Relaxed structures: P63/mmc LiO(10-12) on R-3m CuRhO2(01-12)

2 cells of LiO(10-12) on 3 of CuRhO2(01-12), with [1-210] along [01-1-1]; the film is strained by −0.6% and −3.9% in the plane and +1.5% along its normal. The learned potential PET-MAD placed the film on the substrate, for up to three pairs of terminations. DFT then relaxed up to 6 Å on each side of the interface, with the rest of the substrate held and the rest of the film rigid, and the same atoms of each slab alone.

The interface (27 Cu, 64 Li, 118 O and 27 Rh atoms), relaxed in r2SCAN+rVV10:
236
Lattice="0 5.9614 0 -9.2158 0 0 0 0 53.76" pbc="T T F"
O -6.148 1.341 7.213
O -3.076 1.341 7.213
O -0.004 1.341 7.213
Rh -7.684 2.519 7.686
Rh -4.612 2.519 7.686
Rh -1.54 2.519 7.686
Cu -6.148 5.627 7.874
Cu -3.076 5.627 7.874
Cu -0.004 5.627 7.874
O -6.148 3.828 8.206
O -3.076 3.828 8.206
O -0.004 3.828 8.206
O -7.679 2.162 9.649
O -4.607 2.162 9.649
O -1.535 2.162 9.649
Cu -7.677 0.379 10.11
Cu -4.605 0.379 10.11
Cu -1.533 0.379 10.11
Rh -6.145 3.388 10.202
Rh -3.073 3.388 10.202
Rh -0.001 3.388 10.202
O -7.681 4.618 10.748
O -4.609 4.618 10.748
O -1.537 4.618 10.748
O -6.144 2.958 12.21
O -3.072 2.958 12.21
O 0 2.958 12.21
Cu -6.144 1.212 12.754
Cu -3.072 1.212 12.754
Cu 0 1.212 12.754
Rh -7.68 4.193 12.754
Rh -4.608 4.193 12.754
Rh -1.536 4.193 12.754
O -6.144 5.429 13.298
O -3.072 5.429 13.298
O 0 5.429 13.298
O -7.68 3.749 14.75
O -4.608 3.749 14.75
O -1.536 3.749 14.75
Cu -7.68 2.004 15.294
Cu -4.608 2.004 15.294
Cu -1.536 2.004 15.294
Rh -6.144 4.985 15.294
Rh -3.072 4.985 15.294
Rh 0 4.985 15.294
O -7.68 0.259 15.838
O -4.608 0.259 15.838
O -1.536 0.259 15.838
O -6.144 4.541 17.29
O -3.072 4.541 17.29
O 0 4.541 17.29
Cu -6.144 2.796 17.834
Cu -3.072 2.796 17.834
Cu 0 2.796 17.834
Rh -7.68 5.776 17.834
Rh -4.608 5.776 17.834
Rh -1.536 5.776 17.834
O -6.144 1.05 18.378
O -3.072 1.05 18.378
O 0 1.05 18.378
O -7.68 5.332 19.83
O -4.608 5.332 19.83
O -1.536 5.332 19.83
Rh -6.144 0.606 20.374
Rh -3.072 0.606 20.374
Rh 0 0.606 20.374
Cu -7.68 3.587 20.374
Cu -4.608 3.587 20.374
Cu -1.536 3.587 20.374
O -7.68 1.841 20.918
O -4.608 1.841 20.918
O -1.536 1.841 20.918
O -6.144 0.163 22.37
O -3.072 0.163 22.37
O 0 0.163 22.37
Rh -7.68 1.398 22.914
Rh -4.608 1.398 22.914
Rh -1.536 1.398 22.914
Cu -6.144 4.378 22.914
Cu -3.072 4.378 22.914
Cu 0 4.378 22.914
O -6.144 2.633 23.458
O -3.072 2.633 23.458
O 0 2.633 23.458
O -7.675 0.935 24.908
O -4.606 0.95 24.909
O -1.536 0.968 24.9
Rh -3.077 2.198 25.439
Cu -1.518 5.188 25.443
Rh -9.2 2.181 25.451
Rh -6.15 2.184 25.471
Cu -7.676 5.152 25.477
Cu -4.616 5.175 25.503
O -1.514 3.443 25.94
O -7.683 3.397 26.012
O -4.616 3.405 26.012
O -9.168 1.675 27.423
O -3.126 1.673 27.378
O -6.146 1.771 27.476
Cu -3.016 5.827 27.649
Cu -6.125 5.938 27.73
Rh -1.55 2.844 27.925
Cu -9.207 5.842 27.892
Rh -4.608 3.021 28.01
Rh -7.686 3.006 28.07
O -0.093 4.078 28.407
O -2.997 4.17 28.391
O -6.138 4.263 28.355
O -1.683 1.794 29.542
O -8.783 0.146 29.856
Li -3.53 1.411 29.957
O -7.638 2.837 30.114
O -4.834 2.863 30.149
Li -3.767 4.51 30.051
Li -9.123 1.818 30.345
Li -6.341 4.305 30.27
O -4.742 0.019 30.406
Li -6.358 1.46 30.437
Li -8.758 4.346 30.458
O -7.503 5.856 30.47
Li -1.467 0.168 30.59
Li -1.87 2.98 30.854
O -3.703 2.968 31.168
O -3.466 5.95 31.26
O -1.199 4.489 31.749
O -1.098 1.53 31.957
Li -5.222 5.934 32.224
Li -5.217 2.953 32.274
Li -7.758 5.957 32.493
O -6.313 1.469 32.599
Li -7.737 2.923 32.554
O -9.145 4.438 32.581
O -6.325 4.435 32.575
Li -3.156 1.431 32.682
Li -3.18 4.522 32.68
O -9.095 1.484 32.839
Li -1.038 5.94 33.044
Li -1.026 3.001 33.098
O -5.069 1.471 33.482
O -5.09 4.447 33.475
O -2.74 2.981 34.037
O -2.735 5.948 34.046
Li -6.732 1.475 34.496
Li -6.732 4.456 34.496
O -7.875 2.94 34.798
O -7.875 5.92 34.798
O -1.506 0.011 34.943
Li -0.082 1.475 34.868
Li -4.689 2.964 34.868
O -1.506 2.992 34.943
Li -0.082 4.455 34.868
Li -4.689 5.945 34.868
Li -2.648 1.478 35.247
Li -2.648 4.458 35.247
O -6.649 0.012 35.713
O -6.649 2.993 35.713
O -4.277 1.449 36.251
O -4.277 4.43 36.251
Li -8.277 2.966 36.718
Li -8.277 5.946 36.718
O -0.204 1.45 37.02
O -0.204 4.43 37.02
Li -6.233 1.474 37.09
Li -1.626 2.965 37.09
Li -6.233 4.455 37.09
Li -1.626 5.946 37.09
O -3.05 1.501 37.164
O -3.05 4.482 37.164
Li -4.192 2.968 37.468
Li -4.192 5.949 37.468
O -8.193 1.503 37.935
O -8.193 4.483 37.935
O -5.821 2.94 38.472
O -5.821 5.92 38.472
Li -0.606 1.475 38.94
Li -0.606 4.456 38.94
O -1.749 2.94 39.241
O -1.749 5.92 39.241
Li -3.171 1.475 39.312
Li -7.778 2.964 39.312
Li -3.171 4.455 39.312
Li -7.778 5.945 39.312
O -4.595 0.011 39.386
O -4.595 2.992 39.386
Li -5.737 1.478 39.69
Li -5.737 4.458 39.69
O -0.522 0.012 40.156
O -0.522 2.993 40.156
O -7.366 1.449 40.694
O -7.366 4.43 40.694
Li -2.151 2.966 41.161
Li -2.151 5.946 41.161
O -3.293 1.45 41.463
Li -0.107 1.474 41.533
Li -4.716 2.965 41.533
O -3.293 4.43 41.463
Li -0.107 4.455 41.533
Li -4.716 5.946 41.533
O -6.14 1.501 41.608
O -6.14 4.482 41.608
Li -7.282 2.968 41.912
Li -7.282 5.949 41.912
O -2.049 1.474 42.35
O -2.049 4.455 42.35
O -8.972 2.965 42.947
O -8.972 5.946 42.947
Li -3.741 1.471 43.282
Li -3.741 4.452 43.282
O -4.85 2.959 43.648
O -4.85 5.94 43.648
Li -1.702 2.966 43.695
Li -1.702 5.947 43.695
Li -6.284 1.473 43.783
O -7.712 2.966 43.806
Li -6.284 4.453 43.783
O -7.712 5.947 43.806
Li -8.844 1.475 44.172
Li -8.844 4.455 44.172
O -3.579 2.962 44.474
O -3.579 5.943 44.474
O -1.348 1.475 45.307
O -1.348 4.455 45.307
Li -5.284 2.963 45.643
Li -5.284 5.944 45.643
Li -3.46 1.472 45.659
Li -3.46 4.452 45.659
O -6.389 1.471 45.825
O -6.389 4.451 45.825
Li -7.635 2.962 45.951
Li -7.635 5.942 45.951
O -0.016 1.472 46.079
O -0.016 4.453 46.079
Li -1.023 2.965 46.405
Li -1.023 5.945 46.405
O -5.087 1.473 46.607
O -5.087 4.454 46.607

The strained slab of P63/mmc LiO(10-12) alone (64 Li and 64 O atoms), relaxed in r2SCAN+rVV10:
128
Lattice="0 5.9614 0 -9.2158 0 0 0 0 30.24" pbc="T T F"
O -8.935 2.975 6.686
O -8.935 5.956 6.686
Li -3.854 1.484 6.887
Li -3.854 4.465 6.887
O -4.834 2.974 7.223
O -4.834 5.955 7.223
Li -6.417 1.484 7.331
Li -6.417 4.465 7.331
O -7.635 2.975 7.472
O -7.635 5.956 7.472
Li -1.378 2.976 7.61
Li -1.378 5.956 7.61
Li -8.744 1.485 7.66
Li -8.744 4.465 7.661
O -3.478 2.974 7.969
O -3.478 5.955 7.969
O -1.256 1.486 8.816
O -1.255 4.467 8.816
Li -5.206 2.974 9.125
Li -5.206 5.954 9.125
O -6.324 1.482 9.507
Li -7.752 2.973 9.496
O -6.324 4.463 9.507
Li -7.752 5.954 9.496
O -9.196 1.487 9.645
Li -3.131 1.483 9.589
O -9.196 4.468 9.645
Li -3.131 4.464 9.589
Li -1.089 2.977 10.019
Li -1.089 5.958 10.019
O -5.059 1.484 10.362
O -5.059 4.465 10.362
O -2.767 2.976 10.97
O -2.767 5.956 10.971
Li -6.75 1.483 11.413
Li -6.75 4.463 11.413
O -7.893 2.947 11.714
O -7.893 5.928 11.714
Li -0.099 1.482 11.785
Li -4.706 2.971 11.785
Li -0.099 4.463 11.785
Li -4.706 5.952 11.785
O -1.523 0.018 11.859
O -1.523 2.999 11.859
Li -2.665 1.485 12.163
Li -2.665 4.466 12.163
O -6.666 0.02 12.629
O -6.666 3.001 12.629
O -4.294 1.457 13.167
O -4.294 4.437 13.167
Li -8.294 2.973 13.634
Li -8.294 5.954 13.634
O -0.222 1.457 13.936
O -0.222 4.438 13.936
Li -6.251 1.481 14.006
Li -1.644 2.973 14.006
Li -6.251 4.462 14.006
Li -1.644 5.953 14.006
O -3.068 1.509 14.081
O -3.068 4.489 14.081
Li -4.21 2.975 14.385
Li -4.21 5.956 14.385
O -8.211 1.51 14.851
O -8.211 4.491 14.851
O -5.839 2.947 15.389
O -5.839 5.928 15.389
Li -0.623 1.483 15.856
Li -0.623 4.463 15.856
Li -3.188 1.482 16.228
O -1.766 2.947 16.158
Li -7.795 2.971 16.228
Li -3.188 4.463 16.228
O -1.766 5.928 16.158
Li -7.795 5.952 16.228
O -4.613 0.018 16.302
O -4.613 2.999 16.302
Li -5.754 1.485 16.606
Li -5.754 4.466 16.606
O -0.54 0.02 17.072
O -0.54 3.001 17.072
O -7.384 1.457 17.61
O -7.384 4.437 17.61
Li -2.168 2.973 18.078
Li -2.168 5.954 18.078
O -3.311 1.457 18.379
Li -0.124 1.481 18.45
Li -4.733 2.973 18.449
O -3.311 4.438 18.379
Li -0.124 4.462 18.45
Li -4.733 5.953 18.449
O -6.157 1.509 18.524
O -6.157 4.489 18.524
Li -7.299 2.975 18.828
Li -7.299 5.956 18.828
O -2.066 1.482 19.266
O -2.066 4.463 19.266
O -8.99 2.972 19.864
O -8.99 5.953 19.864
Li -3.759 1.479 20.198
Li -3.759 4.459 20.198
O -4.868 2.967 20.564
Li -1.719 2.974 20.611
O -4.868 5.947 20.564
Li -1.719 5.954 20.611
Li -6.301 1.48 20.699
O -7.729 2.973 20.722
Li -6.301 4.461 20.699
O -7.729 5.954 20.722
Li -8.862 1.482 21.088
Li -8.862 4.463 21.088
O -3.596 2.969 21.39
O -3.596 5.95 21.39
O -1.366 1.482 22.223
O -1.366 4.463 22.223
Li -3.478 1.479 22.575
Li -5.302 2.971 22.559
Li -3.478 4.46 22.575
Li -5.302 5.952 22.559
O -6.407 1.478 22.741
O -6.407 4.459 22.741
Li -7.653 2.969 22.868
Li -7.653 5.95 22.868
O -0.034 1.48 22.996
O -0.034 4.46 22.996
Li -1.04 2.972 23.321
Li -1.04 5.953 23.321
O -5.104 1.48 23.523
O -5.104 4.461 23.523

The interface (27 Cu, 64 Li, 118 O and 27 Rh atoms), relaxed in r2SCAN+rVV10:
236
Lattice="0 5.9614 0 -9.2158 0 0 0 0 56" pbc="T T F"
O -6.148 1.341 7.457
O -3.076 1.341 7.457
O -0.004 1.341 7.457
Rh -7.684 2.519 7.93
Rh -4.612 2.519 7.93
Rh -1.54 2.519 7.93
Cu -6.148 5.627 8.118
Cu -3.076 5.627 8.118
Cu -0.004 5.627 8.118
O -6.148 3.828 8.45
O -3.076 3.828 8.45
O -0.004 3.828 8.45
O -7.679 2.162 9.892
O -4.607 2.162 9.892
O -1.535 2.162 9.892
Cu -7.677 0.379 10.354
Cu -4.605 0.379 10.354
Cu -1.533 0.379 10.354
Rh -6.145 3.388 10.446
Rh -3.073 3.388 10.446
Rh -0.001 3.388 10.446
O -7.681 4.618 10.991
O -4.609 4.618 10.991
O -1.537 4.618 10.991
O -6.144 2.958 12.454
O -3.072 2.958 12.454
O 0 2.958 12.454
Cu -6.144 1.212 12.998
Cu -3.072 1.212 12.998
Cu 0 1.212 12.998
Rh -7.68 4.193 12.998
Rh -4.608 4.193 12.998
Rh -1.536 4.193 12.998
O -6.144 5.429 13.542
O -3.072 5.429 13.542
O 0 5.429 13.542
O -7.68 3.749 14.994
O -4.608 3.749 14.994
O -1.536 3.749 14.994
Cu -7.68 2.004 15.538
Cu -4.608 2.004 15.538
Cu -1.536 2.004 15.538
Rh -6.144 4.985 15.538
Rh -3.072 4.985 15.538
Rh 0 4.985 15.538
O -7.68 0.259 16.082
O -4.608 0.259 16.082
O -1.536 0.259 16.082
O -6.144 4.541 17.534
O -3.072 4.541 17.534
O 0 4.541 17.534
Cu -6.144 2.796 18.078
Cu -3.072 2.796 18.078
Cu 0 2.796 18.078
Rh -7.68 5.776 18.078
Rh -4.608 5.776 18.078
Rh -1.536 5.776 18.078
O -6.144 1.05 18.622
O -3.072 1.05 18.622
O 0 1.05 18.622
O -7.68 5.332 20.074
O -4.608 5.332 20.074
O -1.536 5.332 20.074
Rh -6.144 0.606 20.617
Rh -3.072 0.606 20.617
Rh 0 0.606 20.617
Cu -7.68 3.587 20.617
Cu -4.608 3.587 20.617
Cu -1.536 3.587 20.617
O -7.68 1.841 21.162
O -4.608 1.841 21.162
O -1.536 1.841 21.162
O -6.144 0.163 22.613
O -3.072 0.163 22.613
O 0 0.163 22.613
Rh -7.68 1.398 23.157
Rh -4.608 1.398 23.157
Rh -1.536 1.398 23.157
Cu -6.144 4.378 23.157
Cu -3.072 4.378 23.157
Cu 0 4.378 23.157
O -6.144 2.633 23.701
O -3.072 2.633 23.701
O 0 2.633 23.701
O -7.683 0.994 25.151
O -4.602 0.961 25.156
O -1.538 0.958 25.161
Rh -6.146 2.22 25.693
Rh -3.069 2.178 25.717
Rh -0.002 2.214 25.699
Cu -7.688 5.21 25.691
Cu -4.577 5.194 25.771
Cu -1.543 5.203 25.807
O -7.687 3.451 26.183
O -4.58 3.418 26.256
O -1.562 3.42 26.26
O -3.058 1.71 27.714
O -9.193 1.814 27.694
O -6.17 1.807 27.697
Cu -6.081 5.954 27.81
Cu -0.015 0.031 28.057
Cu -3.055 5.887 28.101
Rh -4.602 3.02 28.221
Rh -1.512 3.049 28.224
Rh -7.695 3.141 28.21
O -6.076 4.306 28.493
O -0.056 4.298 28.612
O -3.075 4.204 28.805
Li -6.722 1.458 29.877
O -7.788 2.902 30.218
Li -6.726 4.536 30.173
O -7.684 0.044 30.313
Li -4.497 0.257 30.607
Li -3.294 3.587 30.715
O -6.478 2.952 30.974
O -6.385 0.11 31.134
O -3.986 1.853 31.491
O -4.216 4.78 31.76
Li -8.381 0.169 31.998
Li -8.386 3.154 31.979
O -2.875 4.637 32.445
Li -6.262 1.655 32.456
O -2.857 1.698 32.489
Li -1.558 0.188 32.58
O -0.202 1.669 32.567
O -0.217 4.636 32.552
Li -6.146 4.696 32.585
Li -1.533 3.135 32.736
Li -4.034 0.281 32.927
Li -4.126 3.172 32.864
O -8.103 1.667 33.329
O -8.116 4.64 33.318
O -5.716 0.22 33.912
O -5.746 3.173 33.893
Li -0.517 1.683 34.417
Li -0.523 4.685 34.41
Li -7.696 0.185 34.683
O -1.708 0.2 34.73
Li -7.7 3.162 34.675
O -1.705 3.177 34.737
O -4.478 0.199 34.801
Li -3.084 1.699 34.811
O -4.502 3.185 34.778
Li -3.08 4.662 34.775
Li -5.669 1.694 35.116
Li -5.657 4.671 35.126
O -0.451 0.216 35.599
O -0.451 3.197 35.599
O -7.295 1.653 36.137
O -7.295 4.634 36.137
Li -2.079 0.189 36.605
Li -2.079 3.17 36.605
O -3.222 1.653 36.906
O -3.222 4.634 36.906
Li -4.644 0.189 36.976
Li -0.036 1.678 36.977
Li -4.644 3.169 36.976
Li -0.036 4.659 36.977
O -6.069 1.705 37.051
O -6.069 4.686 37.051
Li -7.21 0.191 37.355
Li -7.21 3.172 37.355
O -1.996 1.707 37.821
O -1.996 4.688 37.821
O -8.84 0.163 38.359
O -8.84 3.144 38.359
Li -3.624 1.679 38.826
Li -3.624 4.66 38.826
O -4.767 0.163 39.128
O -4.767 3.144 39.128
Li -1.58 0.188 39.198
Li -6.189 1.679 39.198
Li -1.58 3.168 39.198
Li -6.189 4.66 39.198
O -7.613 0.215 39.272
O -7.613 3.196 39.272
Li -8.755 1.682 39.576
Li -8.755 4.662 39.576
O -3.54 0.216 40.043
O -3.54 3.197 40.043
O -1.169 1.653 40.58
O -1.169 4.634 40.58
Li -5.169 0.189 41.048
Li -5.169 3.17 41.048
O -6.312 1.653 41.349
O -6.312 4.634 41.349
Li -7.734 0.189 41.42
Li -3.125 1.678 41.42
Li -7.734 3.169 41.42
Li -3.125 4.659 41.42
O -9.158 1.705 41.494
O -9.158 4.686 41.494
Li -1.084 0.191 41.798
Li -1.084 3.172 41.798
O -5.085 1.707 42.264
O -5.085 4.688 42.264
O -2.713 0.163 42.802
O -2.713 3.144 42.802
Li -6.74 1.682 43.244
Li -6.74 4.662 43.244
O -7.877 0.187 43.564
Li -4.707 0.196 43.626
O -7.877 3.167 43.564
Li -4.707 3.176 43.626
O -1.485 0.178 43.691
Li -0.077 1.677 43.656
O -1.485 3.159 43.691
Li -0.077 4.657 43.656
Li -2.639 1.663 43.998
Li -2.639 4.643 43.998
O -6.629 0.195 44.433
O -6.629 3.176 44.433
O -4.275 1.663 45.019
O -4.275 4.644 45.019
Li -8.317 0.198 45.49
Li -8.317 3.179 45.49
Li -1.556 0.178 45.768
Li -6.353 1.687 45.787
O -0.289 1.674 45.758
Li -1.556 3.159 45.768
Li -6.353 4.668 45.787
O -0.289 4.655 45.758
O -3.039 1.66 45.926
O -3.039 4.64 45.926
Li -4.113 0.169 46.183
Li -4.113 3.149 46.183
O -8.249 1.696 46.558
O -8.249 4.676 46.558
O -5.707 0.152 47.197
O -5.707 3.132 47.197
Li -7.514 1.583 48.17
Li -7.514 4.564 48.17
Li -5.212 1.624 48.267
Li -5.212 4.604 48.267
O -6.311 0.113 48.591
O -6.311 3.094 48.591

The strained slab of P63/mmc LiO(10-12) alone (64 Li and 64 O atoms), relaxed in r2SCAN+rVV10:
128
Lattice="0 5.9614 0 -9.2158 0 0 0 0 32" pbc="T T F"
Li -6.924 1.698 6.637
Li -6.924 4.676 6.637
O -7.737 0.206 6.953
O -7.736 3.187 6.969
Li -4.553 0.207 7.534
Li -4.546 3.188 7.532
O -6.4 0.206 7.694
O -6.391 3.187 7.695
O -4.125 1.697 8.477
O -4.125 4.678 8.477
Li -8.405 0.208 8.694
Li -8.408 3.189 8.704
Li -6.207 1.697 9.27
O -0.223 1.699 9.299
Li -6.207 4.675 9.27
O -0.223 4.681 9.299
Li -1.574 0.211 9.414
O -2.914 1.699 9.368
Li -1.575 3.191 9.414
O -2.914 4.68 9.368
Li -4.039 0.208 9.768
Li -4.04 3.188 9.768
O -8.11 1.698 10.042
O -8.11 4.679 10.042
O -5.755 0.204 10.664
O -5.755 3.184 10.665
Li -0.537 1.71 11.158
Li -0.536 4.691 11.158
Li -7.711 0.201 11.428
Li -7.711 3.181 11.431
O -1.727 0.213 11.482
O -1.726 3.193 11.482
O -4.536 0.207 11.587
Li -3.102 1.697 11.575
O -4.536 3.188 11.588
Li -3.102 4.677 11.575
Li -5.693 1.695 11.889
Li -5.693 4.676 11.889
O -0.476 0.23 12.35
O -0.476 3.211 12.35
O -7.32 1.667 12.888
O -7.32 4.648 12.888
Li -2.104 0.203 13.355
Li -2.104 3.183 13.355
Li -4.669 0.202 13.727
O -3.247 1.667 13.657
Li -0.06 1.691 13.727
Li -4.669 3.183 13.727
O -3.247 4.648 13.657
Li -0.06 4.672 13.727
O -6.094 1.719 13.801
O -6.094 4.7 13.801
Li -7.235 0.205 14.105
Li -7.235 3.186 14.105
O -2.021 1.72 14.572
O -2.021 4.701 14.572
O -8.864 0.177 15.109
O -8.864 3.157 15.109
Li -3.649 1.693 15.577
Li -3.649 4.674 15.577
O -4.792 0.177 15.878
Li -1.605 0.201 15.949
Li -6.214 1.692 15.949
O -4.792 3.158 15.878
Li -1.605 3.182 15.949
Li -6.214 4.673 15.949
O -7.638 0.229 16.023
O -7.638 3.209 16.023
Li -8.78 1.695 16.327
Li -8.78 4.676 16.327
O -3.565 0.23 16.793
O -3.565 3.211 16.793
O -1.193 1.667 17.331
O -1.193 4.648 17.331
Li -5.194 0.203 17.798
Li -5.194 3.183 17.798
O -6.337 1.667 18.1
O -6.337 4.648 18.1
Li -7.759 0.202 18.17
O -9.183 1.719 18.244
Li -3.15 1.691 18.17
Li -7.759 3.183 18.17
O -9.183 4.7 18.244
Li -3.15 4.672 18.17
Li -1.109 0.205 18.549
Li -1.109 3.186 18.549
O -5.11 1.72 19.015
O -5.11 4.701 19.015
O -2.738 0.177 19.552
O -2.738 3.157 19.552
Li -6.765 1.695 19.995
Li -6.765 4.676 19.995
O -7.902 0.2 20.315
O -7.902 3.181 20.315
Li -4.731 0.209 20.376
O -1.51 0.192 20.442
Li -0.102 1.69 20.407
Li -4.731 3.19 20.376
O -1.51 3.172 20.442
Li -0.102 4.671 20.407
Li -2.663 1.676 20.749
Li -2.663 4.657 20.749
O -6.654 0.209 21.184
O -6.654 3.19 21.184
O -4.3 1.676 21.77
O -4.3 4.657 21.77
Li -8.342 0.212 22.241
Li -8.342 3.193 22.241
Li -1.581 0.192 22.518
Li -6.378 1.7 22.538
O -0.314 1.688 22.509
Li -1.581 3.173 22.518
Li -6.378 4.681 22.538
O -0.314 4.668 22.509
O -3.064 1.673 22.676
O -3.064 4.654 22.676
Li -4.138 0.182 22.934
Li -4.138 3.163 22.934
O -8.274 1.709 23.308
O -8.274 4.69 23.308
O -5.732 0.165 23.948
O -5.732 3.146 23.948
Li -7.538 1.597 24.921
Li -7.538 4.577 24.921
Li -5.237 1.637 25.018
Li -5.237 4.618 25.018
O -6.336 0.127 25.341
O -6.336 3.108 25.341
